Relaxed surfaces of Ba11Cd8Bi14 (C2/m)

Miller indices refer to the conventional cell with roughly a = 28.2 Å, b = 4.9 Å, c = 16.8 Å, beta = 91.1°. A slab's termination, or an adsorbate's site, needn't be the most stable one. Unless it was free, the lattice is the bulk crystal's, which may come from another functional.

A (100) slab (11 Ba, 14 Bi and 8 Cd atoms), relaxed in PBEsol with the first 15 atoms held:
33
Lattice="4.9224 0 0 0 16.7589 0 0 0 28.5271" pbc="T T F"
Ba 0 15.016 11.949
Bi 2.461 12.335 12.092
Ba 2.461 8.873 12.208
Bi 2.461 5.009 12.53
Ba 0 2.63 12.929
Cd 0 6.443 12.879
Cd 0 11.467 13.605
Bi 2.461 0.196 13.674
Cd 2.461 14.11 14.612
Bi 0 8.722 14.677
Ba 2.461 6.111 16.041
Bi 0 13.246 16.04
Ba 0 0 16.288
Bi 0 3.513 16.536
Ba 2.461 10.648 16.535
Cd 0 15.994 8.348
Bi 2.461 8.604 8.521
Ba 2.461 4.627 9.141
Bi 2.461 14.588 9.096
Bi 0 1.969 9.449
Ba 0 11.423 9.519
Bi 0 7.343 9.902
Cd 2.461 0.62 10.567
Cd 2.461 2.65 17.907
Bi 0 8.094 18.009
Cd 0 5.331 18.999
Bi 2.461 16.604 18.952
Ba 0 14.097 19.479
Cd 0 10.461 19.648
Ba 0 1.986 20.305
Ba 2.461 7.937 20.429
Bi 2.461 11.705 20.361
Bi 2.461 4.481 20.451

A (100) slab (11 Ba, 14 Bi and 8 Cd atoms), relaxed in PBEsol with the first 14 atoms held:
33
Lattice="4.9224 0 0 0 16.7589 0 0 0 30.343" pbc="T T F"
Ba 0 7.418 12.227
Bi 0 3.956 12.343
Ba 2.461 1.275 12.486
Cd 0 15.765 13.808
Bi 2.461 8.848 14.527
Ba 2.461 4.721 14.975
Bi 2.461 14.568 15.005
Bi 0 1.723 15.338
Ba 0 11.57 15.368
Bi 0 7.443 15.816
Cd 2.461 0.526 16.535
Ba 0 15.016 17.857
Bi 2.461 12.335 18
Ba 2.461 8.873 18.115
Ba 0 5.473 8.416
Ba 2.461 16.44 8.371
Bi 2.461 2.953 8.454
Bi 2.461 7.507 9.592
Cd 0 2.111 9.921
Bi 0 15.957 10.667
Cd 2.461 4.882 10.906
Cd 2.461 9.816 11.314
Ba 2.461 13.555 11.738
Bi 0 11.172 11.894
Bi 2.461 5.185 18.341
Ba 0 2.661 18.748
Cd 0 6.484 19.125
Bi 2.461 0.343 19.428
Cd 0 11.496 19.452
Cd 2.461 14.395 20.42
Bi 0 8.875 20.722
Bi 0 13.487 21.68
Ba 2.461 11.025 21.914

A (001) slab (11 Ba, 14 Bi and 8 Cd atoms), relaxed in PBEsol with the first 14 atoms held:
33
Lattice="4.9224 0 0 -2.4612 14.0568 0 0 0 31.7707" pbc="T T F"
Ba 2.461 9.662 13.001
Bi 0 6.797 13.354
Cd 0 12.294 13.995
Ba 0 3.27 14.143
Bi 2.461 13.692 14.906
Bi 0 9.715 15.685
Ba 2.461 7.059 16.362
Bi 2.461 3.589 16.535
Cd 2.461 11.199 16.603
Ba 2.461 0.043 17.518
Cd 0 3.192 17.956
Bi 0 6.129 19.055
Ba 0 9.716 19.149
Bi 2.461 12.179 19.382
Bi 0 0.459 7.811
Ba 2.461 10.937 8.755
Cd 2.461 1.262 8.96
Bi 2.461 7.316 9.4
Ba 0 4.433 9.683
Cd 0 8.353 10.674
Bi 0 11.423 11.087
Ba 0 0.087 11.418
Bi 2.461 2.738 11.633
Cd 2.461 5.741 12.028
Bi 0 1.362 20.286
Ba 2.461 3.83 20.412
Bi 2.461 7.473 20.524
Cd 2.461 10.359 21.696
Ba 0 13.346 21.766
Cd 0 2.934 22.837
Ba 0 6.459 23.085
Bi 0 9.943 23.068
Bi 2.461 3.943 23.992

A (401) slab (22 Ba, 28 Bi and 16 Cd atoms), relaxed in PBEsol with the first 29 atoms held:
66
Lattice="4.9224 0 0 -2.4612 36.7751 0 0 0 29.8746" pbc="T T F"
Ba 0 15.488 12.228
Cd 0 21.403 12.686
Cd 2.461 18.576 12.765
Bi 0 32.003 12.822
Cd 0 4.652 13.019
Ba 2.461 24.334 12.987
Bi 2.461 3.194 13.244
Cd 0 35.098 13.198
Bi 0 12.146 13.341
Bi 0 7.445 13.809
Ba 2.461 29.371 14.302
Bi 2.461 21.179 14.416
Ba 0 1.147 14.522
Bi 0 26.534 14.566
Bi 2.461 16.305 14.718
Ba 2.461 9.935 14.791
Ba 2.461 33.507 15.286
Ba 0 18.756 15.572
Ba 2.461 5.553 16.068
Bi 0 35.958 16.14
Ba 0 14.341 16.337
Bi 2.461 25.729 16.293
Bi 0 31.083 16.443
Ba 0 22.892 16.556
Bi 0 8.043 17.049
Bi 0 3.341 17.517
Bi 2.461 12.294 17.615
Cd 2.461 17.164 17.661
Cd 0 10.836 17.84
Bi 2.461 4.597 8.306
Ba 0 7.354 8.555
Ba 0 12.276 9.236
Bi 2.461 9.65 9.778
Bi 2.461 14.62 9.805
Bi 0 4.007 10.066
Ba 2.461 21.085 10.097
Ba 0 29.931 10.187
Ba 2.461 1.262 10.378
Bi 0 23.454 10.58
Bi 0 18.846 11.141
Bi 2.461 27.81 11.146
Cd 0 26.268 11.219
Cd 2.461 32.759 11.266
Ba 2.461 6.51 11.519
Bi 2.461 35.748 11.63
Cd 0 9.553 11.681
Cd 2.461 12.593 11.817
Bi 2.461 20.482 17.779
Ba 0 27.865 17.984
Cd 0 33.721 18.009
Cd 2.461 30.77 18.13
Ba 0 0.003 18.779
Cd 2.461 3.052 19.122
Cd 0 5.904 19.09
Bi 0 16.631 19.113
Cd 0 19.482 19.215
Ba 2.461 8.869 19.383
Bi 2.461 33.384 19.611
Bi 0 24.473 19.729
Cd 2.461 26 19.763
Bi 2.461 28.831 20.337
Ba 2.461 22.324 20.581
Ba 0 31.224 20.72
Bi 2.461 5.748 20.775
Bi 2.461 0.944 21.096
Ba 0 3.347 21.655

A (101) slab (22 Ba, 28 Bi and 16 Cd atoms), relaxed in PBEsol with the first 37 atoms held:
66
Lattice="4.9224 0 0 0 33.2055 0 0 0 32.389" pbc="T T F"
Bi 2.461 18.986 12.3
Cd 2.461 15.978 12.507
Ba 0 31.764 12.534
Cd 0 25.578 12.92
Cd 2.461 28.695 13.088
Cd 0 5.09 13.501
Ba 2.461 22.509 13.474
Bi 0 2.082 13.708
Bi 2.461 10.705 13.942
Ba 0 13.413 13.957
Bi 2.461 25.953 14.572
Ba 0 18.021 14.761
Bi 2.461 5.908 15.042
Bi 2.461 31.098 14.991
Cd 2.461 2.83 15.201
Bi 2.461 15.422 15.401
Bi 0 21.578 15.7
Ba 0 28.605 15.712
Ba 0 8.543 15.797
Cd 2.461 12.686 16.372
Ba 0 0 16.549
Cd 2.461 20.519 16.727
Ba 0 24.662 17.301
Ba 0 4.601 17.387
Bi 0 11.627 17.398
Bi 2.461 17.784 17.698
Cd 2.461 30.376 17.898
Bi 2.461 2.107 18.108
Bi 2.461 27.297 18.057
Ba 0 15.185 18.338
Bi 2.461 7.252 18.527
Ba 0 19.793 19.141
Bi 2.461 22.5 19.157
Bi 0 31.124 19.39
Ba 2.461 10.696 19.625
Cd 0 28.115 19.597
Cd 2.461 4.51 20.011
Bi 0 19.249 7.971
Ba 2.461 16.994 8.837
Bi 2.461 9.702 9.088
Cd 0 8.185 9.409
Ba 2.461 21.257 9.416
Bi 0 5.468 10.542
Ba 2.461 25.982 10.554
Ba 2.461 12.673 10.695
Cd 0 18.654 10.781
Bi 0 15.252 10.856
Bi 0 23.461 10.873
Ba 2.461 3.356 11.53
Bi 0 28.444 11.488
Ba 2.461 7.564 11.936
Bi 0 10.245 11.879
Cd 0 7.113 20.162
Ba 0 1.508 20.417
Cd 2.461 17.167 20.658
Bi 2.461 14.041 20.774
Ba 2.461 25.611 21.167
Bi 0 22.913 21.253
Bi 0 4.659 21.621
Ba 2.461 29.814 21.566
Cd 0 15.086 21.903
Bi 0 17.96 22.208
Ba 2.461 20.46 22.536
Bi 0 27.718 22.562
Cd 0 25 23.696
Bi 2.461 23.495 24.031
